Relaxed structures: In0.8125Ga0.1875As/In0.25Al0.75As0.75Sb0.25 on InAs(001)

Each layer is strained to the substrate's lattice, and an alloy is one quasirandom cell.

Bulk In0.25Al0.75As0.75Sb0.25, strained in its (001) plane (12 Al, 12 As, 4 In and 4 Sb atoms), relaxed in r2SCAN+rVV10:
32
Lattice="8.6069 0 0 0 8.6069 0 0 0 11.3478" pbc="T T T"
Al 4.401 0.031 0.635
Al 8.503 0.036 0.685
Al 4.33 4.278 0.721
Al 8.58 4.282 0.76
As 2.174 4.296 2.049
Sb 2.191 0.007 2.079
As 6.407 0.011 2.08
As 6.432 4.293 2.059
Al 6.347 2.183 3.387
Al 6.35 6.419 3.399
Al 2.267 2.268 3.48
Al 2.262 6.339 3.496
Sb 8.58 2.101 4.818
As 4.338 2.283 4.84
As 4.339 6.316 4.886
Sb 8.576 6.5 4.882
In 4.381 0.02 6.257
Al 8.484 0.032 6.429
Al 4.334 4.265 6.365
In 8.599 4.265 6.524
Sb 2.091 0.086 7.855
As 6.493 0.104 7.869
As 2.292 4.201 7.857
As 6.325 4.201 7.854
Al 6.435 2.182 9.276
In 6.441 6.432 9.269
Al 2.179 2.248 9.374
In 2.171 6.364 9.37
As 4.34 2.175 10.672
As 8.576 2.201 10.668
As 4.342 6.438 10.837
As 8.574 6.426 10.833

A superlattice of the two layers (20 Al, 41 As, 5 Ga, 23 In and 7 Sb atoms), relaxed in r2SCAN:
96
Lattice="8.6069 0 0 0 8.6069 0 0 0 34.7733" pbc="T T T"
Ga 4.357 4.345 0.632
In 4.324 8.582 0.602
In 8.558 4.342 0.817
In 8.586 8.573 0.828
As 2.296 4.317 2.058
As 6.312 4.41 2.205
As 2.221 8.604 2.195
As 6.381 8.499 2.284
In 2.228 2.2 3.64
In 6.388 2.178 3.661
In 2.216 6.416 3.656
Ga 6.377 6.425 3.679
As 8.508 6.443 5.003
As 0.009 2.157 5.076
As 4.39 6.361 5.184
As 4.302 2.248 5.259
Ga 4.321 4.319 6.62
In 8.588 4.318 6.576
In 4.317 8.591 6.637
In 8.588 8.587 6.586
As 2.244 4.317 8.001
As 6.362 4.302 8.032
As 2.149 8.602 8.122
As 6.454 0.002 8.155
In 2.193 2.195 9.606
In 6.417 2.195 9.621
In 2.192 6.419 9.599
In 6.414 6.413 9.613
As 8.603 2.167 11.088
As 0.005 6.437 11.058
As 4.311 2.25 11.223
As 4.297 6.356 11.197
Ga 4.306 4.319 12.632
In 8.601 4.319 12.601
In 4.319 8.591 12.639
In 8.582 8.588 12.581
As 2.237 4.301 14.026
As 2.129 0.004 14.093
As 6.37 4.397 14.051
As 6.469 8.509 14.173
In 6.45 2.194 15.538
Ga 6.442 6.409 15.532
In 2.151 2.167 15.587
In 2.148 6.441 15.574
As 4.415 6.435 16.979
As 8.481 6.425 17.005
As 4.323 2.169 17.089
As 8.58 2.173 17.114
Al 4.326 4.33 18.348
Al 4.422 8.579 18.266
Al 8.471 8.578 18.341
Al 8.574 4.325 18.396
As 2.172 4.338 19.685
As 6.425 4.315 19.702
Sb 2.192 8.563 19.698
As 6.395 8.588 19.751
Al 6.342 2.185 21.02
Al 2.268 2.259 21.073
Al 6.346 6.411 21.08
Al 2.264 6.338 21.175
Sb 8.588 2.098 22.443
As 4.326 2.281 22.472
As 4.337 6.311 22.563
Sb 8.577 6.497 22.554
In 4.376 0.027 23.917
Al 4.329 4.254 24.026
Al 8.486 0.041 24.08
In 8.603 4.251 24.178
Sb 2.086 0.089 25.522
As 6.498 0.107 25.527
As 2.291 4.198 25.525
As 6.328 4.197 25.515
Al 6.441 2.18 26.94
In 6.447 6.433 26.941
Al 2.18 2.249 27.044
In 2.172 6.365 27.046
As 4.346 2.172 28.332
As 8.577 2.202 28.341
As 4.345 6.442 28.519
As 8.576 6.426 28.525
Al 4.401 0.045 29.666
Al 8.509 0.047 29.721
Al 4.341 4.266 29.739
Al 8.579 4.271 29.799
Sb 2.196 0.035 31.129
As 6.409 0.031 31.11
As 2.194 4.27 31.069
As 6.424 4.278 31.107
Al 6.344 6.437 32.408
Al 6.342 2.175 32.47
Al 2.283 6.326 32.479
Al 2.283 2.285 32.575
Sb 8.598 6.45 33.82
Sb 8.579 2.162 33.909
As 4.333 6.349 33.885
As 4.351 2.271 33.966
